Relaxed structures from a DFT study of antisite disorder in AuAl (P21/m); long-range order parameter 0.76, where 1 is ordered and 0 random

They can include metastable forms, forms that only their symmetry keeps from distorting, and reference structures, such as a clean host or a free molecule. Many lattices were held, and may come from another functional. Learned potentials proposed many of the starting structures, and made any amorphous part.

A periodic cell (100 Al and 100 Au atoms), relaxed in PBEsol with the lattice free:
200
Lattice="-7.1234 -3.2716 13.0283 -6.4327 13.1773 0.1203 -12.4767 -6.5806 -6.2641" pbc="T T T"
Au -14.484 -2.513 -5.94
Al -12.011 -6.008 -5.107
Al -12.121 -2.438 -4.893
Al -15.811 2.355 -4.278
Al -15.732 5.724 -4.179
Al -15.457 -0.804 -4.047
Al -9.118 -3.995 -3.944
Al -13.793 3.939 -3.276
Au -13.873 -5.698 -3.068
Au -13.977 -2.721 -3.077
Au -7.74 -1.971 -3.064
Au -13.918 1.153 -3.084
Au -11.836 5.555 -3.063
Au -13.996 7.301 -3.034
Al -11.63 -4.326 -2.854
Au -11.886 -0.726 -2.893
Au -17.913 2.382 -2.905
Au -17.832 6.098 -2.707
Au -11.433 2.661 -2.646
Al -10.079 -2.241 -2.051
Al -9.588 4.458 -2.075
Au -9.614 7.056 -1.954
Al -9.848 0.774 -1.895
Al -16.303 4.142 -1.931
Al -16.205 -2.462 -1.766
Al -16.162 0.837 -1.725
Al -13.257 9.224 -1.459
Al -15.986 7.354 -1.393
Al -6.781 5.637 -1.068
Al -19.777 2.496 -1.013
Al -19.86 5.678 -1
Al -13.618 -4.122 -0.896
Al -13.459 -0.786 -0.93
Al -6.912 -0.536 -0.791
Al -13.382 2.347 -0.809
Al -7 2.443 -0.828
Al -13.29 5.997 -0.81
Au -10.822 9.166 -0.47
Au -4.39 2.59 -0.383
Au -10.99 -3.984 -0.257
Au -4.414 -1.059 -0.099
Al -10.754 2.767 -0.101
Au -8.498 -2.417 0.025
Au -17.307 2.507 0.013
Au -10.934 5.533 -0.022
Au -4.393 5.663 -0.028
Au -17.247 -4.055 0.058
Au -10.991 -0.774 0.057
Au -17.355 5.64 0.133
Au -8.358 10.587 0.067
Au -14.848 4.163 0.192
Au -17.339 -0.811 0.254
Au -14.88 -5.932 0.371
Au -2.054 0.537 0.426
Au -8.8 0.998 0.409
Au -21.247 4.065 0.415
Au -8.436 4.182 0.368
Au -8.246 7.285 0.387
Au -14.901 -2.374 0.499
Au -14.909 0.77 0.565
Au -14.431 7.88 0.573
Al -6.137 -2.836 0.95
Al -12.431 -5.7 1.099
Al -5.945 10.464 1.055
Au -5.975 0.971 1.183
Al -12.417 -2.488 1.32
Al -5.966 4.064 1.333
Al -5.865 7.342 1.278
Al -18.92 3.976 1.43
Al -12.533 4.223 1.445
Al -18.783 -2.562 1.525
Al -18.789 0.905 1.537
Al -12.404 0.952 1.457
Au -11.792 7.819 1.69
Al -15.49 5.915 2.028
Al -9.434 9.063 1.969
Al -9.527 -3.941 2.078
Al -3.367 2.236 2.111
Al -9.409 -0.944 2.179
Al -9.651 5.878 2.21
Al -15.9 -4.187 2.277
Al -3.244 -0.937 2.261
Al -15.946 2.549 2.255
Al -15.79 -7.584 2.401
Al -9.463 2.618 2.356
Al -15.859 -0.92 2.567
Au -5.747 -1.239 2.904
Au -17.956 5.867 3.002
Au -7.523 10.845 2.978
Au -20.989 3.463 3.074
Au -14.086 -5.866 3.264
Au -11.745 -4.273 3.306
Au -14.043 -2.616 3.293
Au -7.87 0.824 3.324
Au -7.803 7.367 3.274
Au -11.813 -0.837 3.372
Au -5.544 2.659 3.421
Au -14.211 4.095 3.417
Au -7.88 4.326 3.383
Au -5.352 5.789 3.436
Au -18.286 -4.512 3.503
Au -20.564 -2.553 3.479
Au -18.222 -0.88 3.534
Au -20.581 0.707 3.532
Au -14.257 0.933 3.457
Au -18.203 2.519 3.549
Au -11.822 2.59 3.454
Au -14.144 7.611 3.477
Au -11.834 5.812 3.606
Au -8.081 -2.568 3.691
Al -12.146 9.362 3.695
Al -18.27 -7.275 3.813
Au -9.919 10.341 4.211
Au -4.037 0.473 4.312
Al -10.199 0.834 4.389
Al -16.474 4.375 4.47
Al -16.431 7.312 4.51
Al -10.014 7.549 4.579
Al -16.152 -5.613 4.712
Au -16.432 -2.787 4.676
Al -10.406 -2.628 4.744
Al -22.859 0.896 4.653
Al -16.641 0.861 4.719
Al -10.172 4.208 4.657
Al -19.501 4.78 4.718
Al -22.775 3.978 4.784
Al -6.889 -0.724 5.224
Al -13.563 -0.87 5.319
Al -13.505 -4.061 5.393
Al -7.242 2.439 5.367
Al -20.18 -4.253 5.48
Al -7.262 5.866 5.501
Al -13.617 5.969 5.49
Al -20.075 -0.852 5.564
Al -13.73 2.527 5.568
Au -20.434 2.578 5.712
Al -13.877 8.9 5.797
Au -13.872 -6.541 6.123
Au -17.683 3.072 6.318
Au -11.321 9.062 6.302
Au -11.149 -4.709 6.375
Au -11.119 -0.693 6.39
Au -11.144 2.353 6.399
Al -17.59 -7.213 6.538
Au -17.801 -4.52 6.455
Au -17.658 -0.838 6.504
Au -11.168 5.968 6.487
Au -4.747 -1.04 6.558
Au -24.075 2.345 6.607
Au -8.607 -2.166 6.685
Au -15.088 0.595 6.765
Al -8.817 0.629 6.797
Au -8.743 4.047 6.77
Au -15.163 4.469 6.817
Au -21.59 -2.509 6.937
Al -17.685 5.754 6.863
Au -8.738 7.554 6.889
Au -14.779 -2.395 6.955
Au -21.657 0.621 7.172
Au -22.057 4.442 7.199
Al -15.409 -4.951 7.418
Al -15.349 7.294 7.356
Al -6.163 0.793 7.553
Al -18.979 1.077 7.598
Al -12.323 -2.656 7.702
Al -12.623 4.153 7.689
Al -6.281 -2.602 7.796
Al -12.719 0.824 7.775
Al -19.19 -2.501 7.85
Al -19.597 3.955 7.854
Al -12.531 7.588 8.011
Al -12.773 -5.598 8.314
Au -16.393 2.277 8.581
Al -9.846 2.489 8.649
Al -9.733 5.758 8.631
Au -9.902 -3.8 8.744
Au -16.809 -3.196 8.693
Al -10.006 -1.107 8.714
Al -16.405 -0.588 8.756
Al -16.044 5.327 9.139
Au -8.19 0.657 9.364
Au -18.537 5.5 9.669
Au -14.176 3.781 9.753
Au -12.066 5.723 9.826
Au -7.906 -2.207 9.909
Au -14.382 0.677 9.864
Au -14.547 7.341 9.869
Au -14.555 -2.187 10.004
Au -11.977 2.141 9.993
Al -12.283 -0.882 10.133
Au -12.187 9.139 10.055
Au -12.345 -3.836 10.163
Al -17.004 7.497 10.82
Al -10.446 3.991 10.947
Al -10.146 0.727 11.002
Al -10.291 -2.574 11.172
Al -14.051 5.556 11.768
Al -14.031 9.076 11.906
Al -7.713 -0.989 12.197
Au -11.588 5.647 12.672

A periodic cell (100 Al and 100 Au atoms), relaxed in PBEsol with the lattice free:
200
Lattice="-5.5908 -3.3038 -12.9198 6.3655 -13.0015 -0.1988 -13.1912 -6.5044 6.8117" pbc="T T T"
Au -1.209 -12.3 -12.886
Al -5.239 -5.876 -11.889
Al -5.091 -9.078 -11.7
Al -2.302 -17.134 -11.097
Al -2.215 -13.958 -10.977
Au -2.312 -10.408 -10.866
Al -8.702 -7.365 -10.826
Au -0.48 -12.392 -9.967
Au -6.976 -15.602 -9.923
Au -0.54 -15.609 -9.924
Au -4.54 -17.134 -9.779
Au -4.552 -13.921 -9.829
Au -4.561 -7.299 -9.766
Au -6.948 -5.734 -9.759
Au -6.961 -8.902 -9.633
Au -6.938 -12.367 -9.481
Au -10.946 -7.356 -9.523
Au -4.507 -4.197 -9.487
Au -4.708 -10.578 -9.395
Al -2.763 -12.205 -8.898
Al -2.784 -8.912 -8.744
Al -2.641 -5.886 -8.735
Al -2.859 -15.43 -8.601
Al -9.129 -15.532 -8.483
Al -9.245 -12.297 -8.504
Al -9.154 -5.742 -8.481
Al -9.161 -9.004 -8.386
Al -9.315 -18.774 -8.338
Al -0.145 -13.921 -7.89
Al -0.077 -10.665 -7.816
Al -6.274 -17.113 -7.641
Al -6.323 -7.257 -7.582
Al -6.477 -10.469 -7.485
Al -6.626 -4.136 -7.538
Au -6.638 -14.382 -7.425
Al -12.582 -10.449 -7.366
Al -12.559 -14.063 -7.233
Al -12.768 -7.344 -7.183
Au 2.193 -14.261 -7.025
Au -4.033 -13.378 -6.976
Al -3.826 -4.073 -6.977
Au -3.827 -17.119 -6.91
Al -3.766 -10.627 -6.877
Au -3.825 -7.389 -6.884
Au -10.214 -7.375 -6.781
Au -10.34 -17.077 -6.64
Au -9.938 -13.86 -6.563
Au -9.943 -10.753 -6.594
Au -10.45 -20.392 -6.437
Au -1.499 -12.239 -6.411
Au -16.927 -10.699 -6.421
Au -1.511 -9.114 -6.368
Au -1.44 -5.595 -6.369
Au -1.645 -15.313 -6.293
Au -7.968 -18.537 -6.173
Au -14.35 -15.594 -6.233
Au -14.473 -9.076 -6.205
Au -7.946 -5.826 -6.06
Al -7.763 -12.381 -6.048
Au -14.104 -12.246 -5.954
Au -7.752 -8.833 -5.902
Al -8.023 -15.719 -5.843
Al -5.071 -15.325 -5.537
Al 0.943 -12.42 -5.492
Au -5.301 -5.353 -5.414
Au -5.37 -18.796 -5.25
Al 0.728 -15.639 -5.327
Al -12.022 -22.124 -5.165
Al -11.944 -18.576 -5.17
Al -11.587 -12.2 -5.163
Au -11.751 -9.09 -5.185
Al 0.824 -9.118 -5.243
Al -5.218 -8.667 -5.129
Au -11.766 -15.33 -5.017
Al -5.227 -11.96 -4.982
Au 3.508 -13.549 -4.684
Al -2.838 -17.104 -4.536
Al -8.834 -20.386 -4.403
Al -15.521 -14.069 -4.381
Au -3.133 -10.3 -4.426
Al -2.952 -4.188 -4.435
Au -3.241 -13.664 -4.254
Al -15.619 -10.732 -4.262
Al -9.547 -7.198 -4.321
Al -9.342 -17.306 -4.17
Al -9.175 -10.433 -4.187
Au -2.961 -6.846 -4.236
Al -9.292 -13.856 -4.11
Al -0.743 -5.844 -3.656
Au -0.952 -11.987 -3.501
Au -1.161 -2.631 -3.489
Au -1.147 -15.52 -3.405
Au -7.408 -12.247 -3.402
Au -11.274 -20.401 -3.273
Au -5.142 -16.781 -3.3
Au 1.134 -13.931 -3.302
Al -13.59 -12.295 -3.312
Al -7.395 -8.625 -3.303
Au 1.399 -7.332 -3.279
Au -7.619 -15.521 -3.198
Au -13.792 -9.28 -3.201
Au -1.013 -8.785 -3.247
Au -7.465 -18.665 -3.083
Al -5.409 -14.003 -2.953
Au -7.726 -5.766 -3.019
Au -11.488 -17.21 -2.882
Au -13.641 -15.189 -2.93
Au -11.408 -10.712 -2.861
Au 1.409 -10.493 -2.939
Au -5.313 -7.235 -2.872
Au -5.125 -4.111 -2.899
Au -5.418 -10.29 -2.843
Au -11.631 -7.449 -2.766
Au -11.393 -13.58 -2.731
Al 2.996 -12.441 -2.278
Al -3.283 -11.913 -2.308
Al -3.293 -15.527 -2.121
Al -3.376 -8.786 -2.122
Al -3.324 -2.46 -2.104
Al -15.929 -8.916 -1.962
Al -9.875 -15.503 -1.92
Al -9.721 -8.891 -1.909
Al -10.057 -5.61 -1.91
Al -9.775 -18.855 -1.774
Al -9.528 -12.104 -1.803
Al -3.305 -5.67 -1.843
Au -0.826 -4.534 -1.502
Al -0.594 -13.766 -1.393
Al -0.661 -10.583 -1.228
Al -0.492 -7.261 -1.161
Al -0.637 -0.955 -1.227
Al -6.678 -16.968 -1.117
Al -7.164 -13.901 -0.954
Al -7.052 -4.083 -1.001
Al -7.003 -10.564 -0.936
Al -13.186 -10.48 -0.916
Al -6.892 -7.041 -0.852
Al -13.41 -7.286 -0.79
Al -13.192 -13.913 -0.713
Au 1.82 -13.843 -0.359
Al -4.41 -13.652 -0.401
Al 1.986 -10.413 -0.376
Au 1.854 -4.182 -0.375
Au 1.855 -7.56 -0.291
Au -4.521 -10.69 -0.109
Au -4.549 -3.989 -0.089
Au -10.838 -17.078 0.043
Au -4.326 -17.129 -0.022
Au 4.266 -12.127 -0.049
Au -10.756 -10.394 0.047
Au -4.501 -7.372 0.021
Au -10.674 -14.03 0.113
Au -2.14 -12.323 0.088
Au -10.911 -7.268 0.051
Au -2.105 -15.338 0.15
Au -2.096 -8.933 0.154
Au -2.086 -2.51 0.196
Au -8.27 -18.384 0.321
Au -8.333 -8.784 0.29
Au -14.848 -9.084 0.442
Al -8.532 -15.703 0.541
Au -8.432 -12.173 0.484
Au -2.061 -5.87 0.482
Al -8.683 -5.928 0.796
Al 0.373 -12.191 1.037
Al 0.3 -15.428 1.157
Al -5.85 -15.394 1.271
Al -12.062 -12.188 1.285
Al 0.258 -8.847 1.305
Al -5.954 -18.735 1.427
Al -6.008 -12.206 1.388
Al -5.912 -5.646 1.389
Al -6.009 -8.984 1.455
Al -12.415 -8.881 1.474
Al -3.039 -10.573 2.047
Al -3.126 -13.917 2.127
Al -3.117 -16.916 2.24
Al -3.001 -7.424 2.243
Al -9.425 -10.355 2.312
Al -9.741 -17.364 2.359
Al -9.463 -13.741 2.35
Au -9.573 -7.67 2.531
Au -7.833 -15.572 3.098
Au -1.378 -15.452 3.367
Au -5.408 -13.828 3.379
Au -7.806 -12.113 3.434
Au -5.31 -10.658 3.447
Au -5.353 -7.288 3.445
Au -7.757 -5.601 3.384
Au -7.769 -18.6 3.501
Au -5.387 -17.076 3.458
Au -11.803 -10.582 3.458
Au -12.065 -7.474 3.691
Au -7.611 -9.087 3.84
Al -10.144 -5.889 4.512
Al -9.941 -15.346 4.552
Al -10.162 -12.178 4.614
Al -10.107 -8.993 4.778
Al -7.223 -13.916 5.369
Al -7.242 -17.026 5.469

A periodic cell (100 Al and 100 Au atoms), relaxed in PBEsol with the lattice free:
200
Lattice="12.3973 3.3009 6.2439 -0.4294 -13.1489 6.5717 7.1227 -6.498 -13.1491" pbc="T T T"
Au 12.227 -5.767 -10.112
Au 5.872 -5.482 -10.146
Au 8.269 -10.595 -9.877
Al 7.963 -7.059 -9.818
Al 9.877 -8.877 -8.792
Al 10.153 -5.482 -8.705
Au 6.218 -14.062 -7.884
Al 12.705 -7.259 -7.931
Al 6.321 -4.067 -7.911
Au 12.455 -3.993 -7.88
Al 6.371 -10.362 -7.777
Al 6.122 -7.481 -7.672
Au 8.676 -7.047 -7.327
Au 8.92 -10.618 -7.028
Au 15.228 -3.818 -6.964
Au 15.116 -7.381 -6.921
Au 8.659 -4.038 -6.931
Au 8.801 -13.851 -6.831
Au 8.656 -16.954 -6.697
Au 17.557 -5.755 -6.678
Au 11.296 -8.976 -6.595
Au 11.224 -12.288 -6.486
Au 4.89 -5.672 -6.347
Au 11.075 -5.888 -6.237
Al 13.632 -5.526 -5.871
Al 7.271 -12.108 -5.692
Al 7.14 -18.624 -5.631
Au 7.288 -8.828 -5.641
Al 7.112 -15.242 -5.367
Al 13.469 -11.993 -5.38
Al 13.732 -8.985 -5.421
Al 7.26 -5.64 -5.402
Al 9.611 -7.607 -4.921
Al 16.737 -3.971 -4.933
Al 10.069 -10.555 -4.674
Al 16.427 -7.164 -4.652
Al 10.163 -17.204 -4.643
Al 9.83 -4.056 -4.645
Al 9.856 -13.867 -4.529
Al 3.433 -4.048 -4.507
Au 16.313 -10.505 -4.42
Al 3.742 -7.351 -4.426
Au 18.491 -5.582 -3.798
Au 11.662 -8.636 -3.691
Al 11.705 -5.837 -3.746
Au 11.683 -15.437 -3.628
Au 13.929 -13.829 -3.597
Al 5.717 -12.187 -3.455
Au 5.475 -9.002 -3.453
Au 18.193 -8.677 -3.534
Au 14.058 -6.963 -3.497
Au 11.752 -2.761 -3.459
Au 7.872 -17.258 -3.417
Au 5.251 -15.625 -3.408
Au 11.543 -12.229 -3.444
Au 7.813 -10.63 -3.425
Au 5.322 -5.585 -3.442
Al 13.91 -4.135 -3.423
Au 5.267 -2.503 -3.423
Au 7.718 -7.222 -3.266
Au 7.7 -4.066 -3.246
Au 13.797 -10.515 -3.13
Au 7.673 -14.069 -2.955
Au 16.063 -5.055 -2.641
Al 15.685 -8.822 -2.483
Al 16.15 -2.443 -2.485
Al 15.764 -15.357 -2.445
Au 16.156 -12.688 -2.416
Al 3.288 -9.206 -2.279
Al 9.49 -8.87 -2.293
Al 9.595 -15.724 -2.249
Al 9.445 -5.677 -2.203
Al 3.108 -5.609 -2.198
Al 9.307 -12.276 -2.147
Al 9.464 -2.577 -2.112
Al 2.97 -2.379 -2.065
Al 5.318 -14.002 -1.486
Al 18.627 -13.424 -1.502
Al 12.047 -13.983 -1.432
Al 5.86 -7.319 -1.369
Al 12.288 -7.347 -1.436
Al 6.118 -10.413 -1.327
Al 5.831 -4.09 -1.258
Al 5.849 -0.847 -1.334
Al 12.319 -0.817 -1.302
Al 11.981 -10.819 -1.243
Al 12.151 -4.1 -1.191
Al 14.739 -11.067 -0.799
Al 14.803 -4.165 -0.574
Au 14.724 -1.314 -0.59
Au 14.42 -13.854 -0.479
Au 14.609 -7.317 -0.485
Au 8.448 -10.46 -0.4
Au 17.193 -8.776 -0.357
Al 2.157 -7.425 -0.398
Au 17.128 -15.277 -0.265
Al 7.952 -14.593 -0.324
Au 8.274 -7.369 -0.334
Au 8.277 -4.117 -0.261
Au 8.292 -0.833 -0.288
Au 1.95 -4.246 -0.185
Au 1.911 -0.743 -0.178
Au 10.818 -8.9 -0.025
Au 16.904 -5.729 -0.033
Al 4.349 -11.892 0.098
Au 4.442 -8.992 0.117
Au 4.318 -5.852 0.127
Au 10.73 -5.842 0.056
Au 4.338 -2.425 0.126
Au 10.768 -2.37 0.131
Au 4.208 -15.9 0.167
Au 10.447 -15.388 0.204
Au 10.433 -12.476 0.237
Au 16.957 -12.123 0.155
Al 12.994 -15.607 0.878
Al 13.344 -9.132 0.871
Au 5.878 -13.812 0.96
Al 12.95 -12.351 1.073
Al 6.855 -9.034 1.134
Al 6.778 -5.8 1.102
Al 13.163 -5.727 1.052
Al 0.547 -2.496 1.083
Al 13.205 -2.523 1.133
Al 6.771 -2.427 1.064
Al 7.754 -12.207 1.282
Al 15.842 -13.931 1.707
Al 15.871 -10.433 1.681
Au 16.035 -7.76 1.911
Al 9.658 -4.091 1.919
Al 2.992 -14.149 2.021
Al 9.816 -10.53 1.995
Al 9.593 -7.443 1.987
Al 3.363 -4.088 1.998
Al 3.264 -0.785 2.025
Al 9.654 -0.823 1.986
Al 3.394 -7.47 2.117
Al 2.96 -10.825 2.17
Al 9.694 -14.055 2.254
Au 11.594 -8.878 2.749
Al 5.334 -12.129 2.848
Au 13.679 -14.227 3.116
Au 13.702 -10.802 3.07
Au 4.918 -9.298 3.082
Au 5.008 -5.722 3.108
Au 11.23 -5.715 3.073
Au 7.336 -4.025 3.117
Au 11.349 -2.48 3.068
Au 4.999 -2.422 3.107
Au 11.277 0.848 3.051
Au 11.361 -12.37 3.234
Au 7.325 -7.496 3.234
Au 1.067 -7.391 3.223
Au 13.606 -7.118 3.206
Au 13.865 -4.141 3.205
Au 7.433 -0.881 3.248
Au 13.67 -0.776 3.159
Au 7.406 -10.595 3.291
Au 7.317 -14.093 3.379
Au 0.981 -10.949 3.703
Al 15.283 -8.925 3.986
Au 3.237 -12.704 4.13
Al 15.341 -12.477 4.15
Al 8.896 -5.715 4.216
Al 8.968 0.884 4.326
Al 8.982 -12.388 4.41
Al 2.636 -9.093 4.415
Al 2.739 -5.809 4.369
Al 9.058 -2.544 4.375
Au 9.905 -9.906 4.586
Al 11.878 -4.06 5.125
Al 11.896 -0.91 5.127
Al 11.813 2.508 5.134
Al 11.934 -7.775 5.186
Al 5.471 -7.417 5.156
Al 5.612 -4.164 5.214
Al 5.449 -10.671 5.343
Al 12.163 -10.833 5.454
Al 8.135 -8.137 5.564
Au 14.763 -10.525 5.816
Au 14.484 -7.211 5.983
Au 10.467 -5.885 6.234
Au 7.984 -4.249 6.225
Au 7.857 -10.736 6.312
Au 4.015 -8.983 6.635
Au 10.407 -2.455 6.612
Au 10.312 -12.38 6.679
Au 4.014 -12.343 6.743
Au 10.132 -8.648 7.068
Al 12.904 -5.673 7.315
Au 13.102 -12.292 7.424
Au 12.902 -9.085 7.367
Al 12.805 -2.493 7.535
Al 6.43 -8.922 7.578
Al 6.451 -12.342 7.715
Al 8.878 -6.661 8.155
Al 9.238 -10.623 8.53
Au 11.256 -5.925 9.146
Al 11.144 -8.796 9.39
Au 6.961 -10.57 9.776
Au 13.101 -10.627 9.774
